Relaxed structures from a DFT study of these cases:
- acetone adsorbed on bare Mo(110)
- the reaction acetone → C3H5O* + H* (by C-H scission) on bare Mo(110)

They can include metastable forms and reference structures, such as a clean host or a free molecule. Learned potentials proposed many of the starting structures, and made any amorphous part.

A slab (C3H6Mo64O), relaxed in r2SCAN+rVV10 with the first 32 atoms held:
74
Lattice="10.8912 0 0 -3.6304 10.2683 0 0 0 25" pbc="T T F"
Mo 0.908 1.284 6
Mo 3.63 1.284 6
Mo 6.353 1.284 6
Mo 9.076 1.284 6
Mo 0 3.851 6
Mo 2.723 3.851 6
Mo 5.446 3.851 6
Mo 8.168 3.851 6
Mo -0.908 6.418 6
Mo 1.815 6.418 6
Mo 4.538 6.418 6
Mo 7.261 6.418 6
Mo -1.815 8.985 6
Mo 0.908 8.985 6
Mo 3.63 8.985 6
Mo 6.353 8.985 6
Mo 0 0 8.223
Mo 2.723 0 8.223
Mo 5.446 0 8.223
Mo 8.168 0 8.223
Mo -0.908 2.567 8.223
Mo 1.815 2.567 8.223
Mo 4.538 2.567 8.223
Mo 7.261 2.567 8.223
Mo -1.815 5.134 8.223
Mo 0.908 5.134 8.223
Mo 3.63 5.134 8.223
Mo 6.353 5.134 8.223
Mo -2.723 7.701 8.223
Mo 0 7.701 8.223
Mo 2.723 7.701 8.223
Mo 5.446 7.701 8.223
Mo 3.632 1.286 10.446
Mo -0.016 3.844 10.433
Mo 5.449 3.848 10.438
Mo -1.812 8.984 10.446
Mo 3.639 9 10.424
Mo 0.906 1.286 10.457
Mo 6.35 1.284 10.459
Mo 9.076 1.285 10.459
Mo 2.719 3.856 10.469
Mo 8.171 3.852 10.456
Mo -0.907 6.418 10.464
Mo 1.807 6.407 10.454
Mo 4.519 6.422 10.469
Mo 7.259 6.417 10.451
Mo 0.921 8.981 10.467
Mo 6.35 8.983 10.454
Mo 2.724 0.015 12.591
Mo 5.446 0.004 12.582
Mo 8.165 0 12.579
Mo 10.878 0.006 12.585
Mo -0.907 2.581 12.59
Mo 1.812 2.55 12.572
Mo 4.525 2.581 12.593
Mo 7.262 2.579 12.586
Mo -1.78 5.128 12.588
Mo 3.712 5.078 12.63
Mo 6.337 5.141 12.583
Mo 0.884 5.153 12.63
Mo 5.434 7.713 12.582
Mo 8.154 7.699 12.587
Mo -0.089 7.773 12.612
Mo 2.719 7.722 12.695
O 2.317 5.945 14.007
C 2.347 7.192 14.77
H 0.135 7.334 14.758
H 4.428 6.89 15.283
C 1.019 7.431 15.429
C 3.488 7.189 15.754
H 0.989 8.43 15.863
H 0.825 6.688 16.216
H 3.619 8.193 16.16
H 3.286 6.499 16.586

A slab (C3H6Mo64O), relaxed in r2SCAN+rVV10 with the first 32 atoms held:
74
Lattice="10.8912 0 0 -3.6304 10.2683 0 0 0 25" pbc="T T F"
Mo 0.908 1.284 6
Mo 3.63 1.284 6
Mo 6.353 1.284 6
Mo 9.076 1.284 6
Mo 0 3.851 6
Mo 2.723 3.851 6
Mo 5.446 3.851 6
Mo 8.168 3.851 6
Mo -0.908 6.418 6
Mo 1.815 6.418 6
Mo 4.538 6.418 6
Mo 7.261 6.418 6
Mo -1.815 8.985 6
Mo 0.908 8.985 6
Mo 3.63 8.985 6
Mo 6.353 8.985 6
Mo 0 0 8.223
Mo 2.723 0 8.223
Mo 5.446 0 8.223
Mo 8.168 0 8.223
Mo -0.908 2.567 8.223
Mo 1.815 2.567 8.223
Mo 4.538 2.567 8.223
Mo 7.261 2.567 8.223
Mo -1.815 5.134 8.223
Mo 0.908 5.134 8.223
Mo 3.63 5.134 8.223
Mo 6.353 5.134 8.223
Mo -2.723 7.701 8.223
Mo 0 7.701 8.223
Mo 2.723 7.701 8.223
Mo 5.446 7.701 8.223
Mo 6.352 1.281 10.446
Mo 2.714 3.834 10.424
Mo 8.166 3.852 10.446
Mo 0.904 8.987 10.439
Mo 6.37 8.991 10.434
Mo 0.908 1.281 10.459
Mo 3.634 1.282 10.459
Mo 9.078 1.28 10.457
Mo 0.003 3.852 10.454
Mo 5.432 3.855 10.467
Mo -0.905 6.417 10.452
Mo 1.834 6.413 10.469
Mo 4.546 6.429 10.454
Mo 7.261 6.417 10.464
Mo -1.818 8.983 10.457
Mo 3.634 8.979 10.469
Mo 8.171 0.016 12.572
Mo -0.894 2.561 12.584
Mo 1.819 2.568 12.58
Mo 4.538 2.563 12.581
Mo 7.262 2.551 12.591
Mo -1.801 5.136 12.587
Mo 0.92 5.122 12.583
Mo 6.443 5.062 12.613
Mo 0.016 7.694 12.584
Mo 5.471 7.681 12.63
Mo 8.132 7.707 12.588
Mo 2.64 7.758 12.63
Mo -0.908 10.257 12.586
Mo 1.827 10.254 12.593
Mo 7.259 10.257 12.589
Mo 3.635 5.114 12.695
O 4.036 6.891 14.006
H 6.209 5.488 14.763
C 3.999 5.646 14.772
H 1.919 5.959 15.28
C 5.325 5.403 15.433
C 2.856 5.655 15.754
H 5.348 4.406 15.873
H 2.718 4.652 16.16
H 5.522 6.148 16.217
H 3.06 6.344 16.585

A slab (C3H6Mo64O), relaxed in r2SCAN+rVV10 with the first 32 atoms held:
74
Lattice="10.8912 0 0 -3.6304 10.2683 0 0 0 25" pbc="T T F"
Mo 0.908 1.284 6
Mo 3.63 1.284 6
Mo 6.353 1.284 6
Mo 9.076 1.284 6
Mo 0 3.851 6
Mo 2.723 3.851 6
Mo 5.446 3.851 6
Mo 8.168 3.851 6
Mo -0.908 6.418 6
Mo 1.815 6.418 6
Mo 4.538 6.418 6
Mo 7.261 6.418 6
Mo -1.815 8.985 6
Mo 0.908 8.985 6
Mo 3.63 8.985 6
Mo 6.353 8.985 6
Mo 0 0 8.223
Mo 2.723 0 8.223
Mo 5.446 0 8.223
Mo 8.168 0 8.223
Mo -0.908 2.567 8.223
Mo 1.815 2.567 8.223
Mo 4.538 2.567 8.223
Mo 7.261 2.567 8.223
Mo -1.815 5.134 8.223
Mo 0.908 5.134 8.223
Mo 3.63 5.134 8.223
Mo 6.353 5.134 8.223
Mo -2.723 7.701 8.223
Mo 0 7.701 8.223
Mo 2.723 7.701 8.223
Mo 5.446 7.701 8.223
Mo 5.439 3.852 10.45
Mo -0.912 6.421 10.441
Mo 7.266 6.414 10.44
Mo 0.914 8.983 10.45
Mo 0.907 1.284 10.457
Mo 3.632 1.283 10.453
Mo 6.352 1.284 10.453
Mo 9.076 1.283 10.457
Mo 2.727 3.84 10.452
Mo 8.17 3.848 10.45
Mo -0.001 3.852 10.457
Mo 1.824 6.417 10.465
Mo 4.529 6.417 10.466
Mo -1.817 8.987 10.45
Mo 3.626 8.995 10.452
Mo 6.355 8.983 10.458
Mo 0.864 5.112 12.547
Mo 5.49 7.723 12.547
Mo -0.001 0.015 12.592
Mo 2.729 0 12.587
Mo 8.164 0.004 12.592
Mo 1.819 2.562 12.591
Mo 4.526 2.592 12.59
Mo 7.255 2.566 12.588
Mo 9.984 2.552 12.592
Mo 6.372 5.135 12.583
Mo 9.061 5.139 12.591
Mo -2.709 7.696 12.591
Mo -0.019 7.7 12.584
Mo 1.828 10.242 12.591
Mo 3.695 5.127 12.652
Mo 2.658 7.708 12.653
O 3.181 6.417 14.346
C 3.178 6.416 15.612
H 3.025 4.336 15.928
H 3.285 8.503 15.899
H 4.655 4.958 15.981
H 1.676 7.836 16.017
C 3.625 5.183 16.289
C 2.723 7.644 16.291
H 3.565 5.254 17.372
H 2.819 7.587 17.372

A slab (C3H6Mo64O), relaxed in r2SCAN+rVV10 with the first 32 atoms held:
74
Lattice="10.8912 0 0 -3.6304 10.2683 0 0 0 25" pbc="T T F"
Mo 0.908 1.284 6
Mo 3.63 1.284 6
Mo 6.353 1.284 6
Mo 9.076 1.284 6
Mo 0 3.851 6
Mo 2.723 3.851 6
Mo 5.446 3.851 6
Mo 8.168 3.851 6
Mo -0.908 6.418 6
Mo 1.815 6.418 6
Mo 4.538 6.418 6
Mo 7.261 6.418 6
Mo -1.815 8.985 6
Mo 0.908 8.985 6
Mo 3.63 8.985 6
Mo 6.353 8.985 6
Mo 0 0 8.223
Mo 2.723 0 8.223
Mo 5.446 0 8.223
Mo 8.168 0 8.223
Mo -0.908 2.567 8.223
Mo 1.815 2.567 8.223
Mo 4.538 2.567 8.223
Mo 7.261 2.567 8.223
Mo -1.815 5.134 8.223
Mo 0.908 5.134 8.223
Mo 3.63 5.134 8.223
Mo 6.353 5.134 8.223
Mo -2.723 7.701 8.223
Mo 0 7.701 8.223
Mo 2.723 7.701 8.223
Mo 5.446 7.701 8.223
Mo 3.619 1.285 10.449
Mo 6.342 1.258 10.433
Mo 2.719 3.849 10.444
Mo -0.893 6.448 10.417
Mo 6.354 8.986 10.449
Mo 0.888 1.29 10.453
Mo 9.065 1.297 10.473
Mo 5.461 3.845 10.458
Mo -0.014 3.857 10.466
Mo 8.161 3.854 10.475
Mo 1.823 6.419 10.455
Mo 4.558 6.404 10.456
Mo 7.27 6.41 10.468
Mo -1.822 8.986 10.457
Mo 0.911 8.989 10.459
Mo 3.635 8.976 10.451
Mo 2.712 0.009 12.586
Mo 10.869 0.027 12.588
Mo 1.775 2.594 12.586
Mo 4.5 2.554 12.571
Mo 3.655 5.104 12.58
Mo -1.75 5.218 12.601
Mo 0.955 5.157 12.57
Mo -2.709 7.704 12.578
Mo -0.004 7.711 12.578
Mo 2.725 7.708 12.586
Mo 5.459 7.692 12.571
Mo 1.805 10.242 12.563
Mo 4.556 10.232 12.562
Mo 7.144 2.493 12.656
Mo -0.891 2.602 12.666
Mo 6.364 5.113 12.715
O 9.005 3.881 14.197
H 7.33 1.584 14.549
C 7.59 3.816 14.463
H 6.512 5.814 14.698
C 7.301 2.516 15.192
C 7.083 5.014 15.254
H 6.323 2.522 15.665
H 7.931 5.561 15.673
H 8.098 2.325 15.919
H 6.407 4.702 16.05

A slab (C3H6Mo64O), relaxed in r2SCAN+rVV10 with the first 32 atoms held:
74
Lattice="10.8912 0 0 -3.6304 10.2683 0 0 0 25" pbc="T T F"
Mo 0.908 1.284 6
Mo 3.63 1.284 6
Mo 6.353 1.284 6
Mo 9.076 1.284 6
Mo 0 3.851 6
Mo 2.723 3.851 6
Mo 5.446 3.851 6
Mo 8.168 3.851 6
Mo -0.908 6.418 6
Mo 1.815 6.418 6
Mo 4.538 6.418 6
Mo 7.261 6.418 6
Mo -1.815 8.985 6
Mo 0.908 8.985 6
Mo 3.63 8.985 6
Mo 6.353 8.985 6
Mo 0 0 8.223
Mo 2.723 0 8.223
Mo 5.446 0 8.223
Mo 8.168 0 8.223
Mo -0.908 2.567 8.223
Mo 1.815 2.567 8.223
Mo 4.538 2.567 8.223
Mo 7.261 2.567 8.223
Mo -1.815 5.134 8.223
Mo 0.908 5.134 8.223
Mo 3.63 5.134 8.223
Mo 6.353 5.134 8.223
Mo -2.723 7.701 8.223
Mo 0 7.701 8.223
Mo 2.723 7.701 8.223
Mo 5.446 7.701 8.223
Mo 3.631 1.274 10.444
Mo 6.343 1.289 10.445
Mo 9.078 1.284 10.446
Mo -0.005 3.857 10.446
Mo 3.628 8.986 10.435
Mo 0.904 1.288 10.463
Mo 2.722 3.839 10.452
Mo 5.426 3.863 10.476
Mo 8.165 3.858 10.451
Mo -0.907 6.418 10.453
Mo 1.83 6.41 10.456
Mo 4.542 6.42 10.465
Mo 7.274 6.415 10.451
Mo -1.815 8.988 10.461
Mo 0.908 8.982 10.452
Mo 6.352 8.983 10.465
Mo 0.01 0.005 12.592
Mo 8.16 0.006 12.581
Mo 1.78 2.566 12.569
Mo 7.295 2.556 12.556
Mo 9.976 2.571 12.588
Mo 0.904 5.128 12.566
Mo 6.391 5.099 12.641
Mo 9.052 5.144 12.595
Mo -2.709 7.699 12.59
Mo -0.004 7.703 12.584
Mo 2.721 7.717 12.577
Mo 5.438 7.756 12.556
Mo 1.824 10.25 12.551
Mo -0.912 10.266 12.583
Mo 4.498 2.603 12.683
Mo 3.652 5.166 12.713
H 5.48 2.061 14.34
O 5.024 5.195 14.336
C 4.3 4.027 14.64
C 5.133 2.864 15.105
H 2.568 5.19 15.257
H 6.088 3.213 15.51
C 3.17 4.343 15.604
H 2.509 3.482 15.716
H 4.597 2.269 15.845
H 3.584 4.614 16.583

A slab (C3H6Mo64O), relaxed in r2SCAN+rVV10 with the first 32 atoms held:
74
Lattice="10.8912 0 0 -3.6304 10.2683 0 0 0 25" pbc="T T F"
Mo 0.908 1.284 6
Mo 3.63 1.284 6
Mo 6.353 1.284 6
Mo 9.076 1.284 6
Mo 0 3.851 6
Mo 2.723 3.851 6
Mo 5.446 3.851 6
Mo 8.168 3.851 6
Mo -0.908 6.418 6
Mo 1.815 6.418 6
Mo 4.538 6.418 6
Mo 7.261 6.418 6
Mo -1.815 8.985 6
Mo 0.908 8.985 6
Mo 3.63 8.985 6
Mo 6.353 8.985 6
Mo 0 0 8.223
Mo 2.723 0 8.223
Mo 5.446 0 8.223
Mo 8.168 0 8.223
Mo -0.908 2.567 8.223
Mo 1.815 2.567 8.223
Mo 4.538 2.567 8.223
Mo 7.261 2.567 8.223
Mo -1.815 5.134 8.223
Mo 0.908 5.134 8.223
Mo 3.63 5.134 8.223
Mo 6.353 5.134 8.223
Mo -2.723 7.701 8.223
Mo 0 7.701 8.223
Mo 2.723 7.701 8.223
Mo 5.446 7.701 8.223
Mo 0.891 1.286 10.449
Mo 3.622 1.284 10.446
Mo 6.341 1.265 10.432
Mo 2.72 3.847 10.443
Mo -0.901 6.443 10.429
Mo 6.355 8.984 10.448
Mo 9.061 1.297 10.477
Mo -0.012 3.854 10.465
Mo 5.462 3.85 10.467
Mo 8.169 3.851 10.472
Mo 1.82 6.419 10.457
Mo 4.552 6.41 10.454
Mo 7.266 6.415 10.459
Mo -1.82 8.986 10.454
Mo 0.91 8.987 10.459
Mo 3.635 8.979 10.455
Mo 2.712 0.007 12.582
Mo 10.869 0.019 12.587
Mo 1.777 2.589 12.585
Mo 4.513 2.553 12.575
Mo 3.649 5.107 12.583
Mo -1.779 5.197 12.602
Mo 0.953 5.152 12.565
Mo -2.721 7.696 12.576
Mo -0.004 7.708 12.579
Mo 2.718 7.709 12.588
Mo 5.464 7.668 12.581
Mo 1.807 10.242 12.57
Mo 4.55 10.234 12.558
Mo 7.133 2.526 12.698
Mo -0.876 2.585 12.658
Mo 6.344 5.096 12.66
O 9.115 3.845 14.204
H 7.279 1.579 14.509
C 7.709 3.82 14.522
C 7.378 2.494 15.183
H 7.757 5.91 15.171
C 7.374 4.943 15.5
H 6.293 5.031 15.641
H 6.439 2.552 15.73
H 8.206 2.204 15.838
H 7.828 4.713 16.473

A slab (C3H6Mo64O), relaxed in r2SCAN+rVV10 with the first 32 atoms held:
74
Lattice="10.8912 0 0 -3.6304 10.2683 0 0 0 25" pbc="T T F"
Mo 0.908 1.284 6
Mo 3.63 1.284 6
Mo 6.353 1.284 6
Mo 9.076 1.284 6
Mo 0 3.851 6
Mo 2.723 3.851 6
Mo 5.446 3.851 6
Mo 8.168 3.851 6
Mo -0.908 6.418 6
Mo 1.815 6.418 6
Mo 4.538 6.418 6
Mo 7.261 6.418 6
Mo -1.815 8.985 6
Mo 0.908 8.985 6
Mo 3.63 8.985 6
Mo 6.353 8.985 6
Mo 0 0 8.223
Mo 2.723 0 8.223
Mo 5.446 0 8.223
Mo 8.168 0 8.223
Mo -0.908 2.567 8.223
Mo 1.815 2.567 8.223
Mo 4.538 2.567 8.223
Mo 7.261 2.567 8.223
Mo -1.815 5.134 8.223
Mo 0.908 5.134 8.223
Mo 3.63 5.134 8.223
Mo 6.353 5.134 8.223
Mo -2.723 7.701 8.223
Mo 0 7.701 8.223
Mo 2.723 7.701 8.223
Mo 5.446 7.701 8.223
Mo 3.639 1.28 10.441
Mo 6.356 1.279 10.439
Mo 2.712 3.833 10.42
Mo 8.167 3.856 10.441
Mo 0.896 8.987 10.423
Mo 6.366 8.975 10.445
Mo 0.907 1.28 10.467
Mo 9.081 1.285 10.464
Mo -0.01 3.857 10.46
Mo 5.443 3.853 10.451
Mo -0.907 6.412 10.453
Mo 1.829 6.407 10.484
Mo 4.548 6.426 10.469
Mo 7.26 6.419 10.467
Mo -1.819 8.984 10.453
Mo 3.636 8.982 10.466
Mo 5.451 -0.001 12.585
Mo 8.184 0.032 12.57
Mo 1.837 2.524 12.572
Mo -0.912 2.595 12.601
Mo 4.554 2.557 12.585
Mo 7.263 2.563 12.588
Mo -1.793 5.136 12.602
Mo 6.441 5.078 12.599
Mo 0.013 7.696 12.582
Mo 8.143 7.716 12.601
Mo 2.657 7.806 12.598
Mo -0.864 10.233 12.579
Mo 7.252 10.236 12.618
Mo 3.625 5.001 12.672
Mo 0.923 5.192 12.66
Mo 5.465 7.665 12.655
H 0.389 1.647 13.68
O 3.901 6.956 14.061
C 2.394 5.177 14.618
C 3.742 5.715 14.706
H 1.577 5.929 14.735
H 2.253 4.303 15.249
H 5.724 5.692 15.509
C 4.7 5.457 15.817
H 4.661 4.41 16.112
H 4.455 6.079 16.687
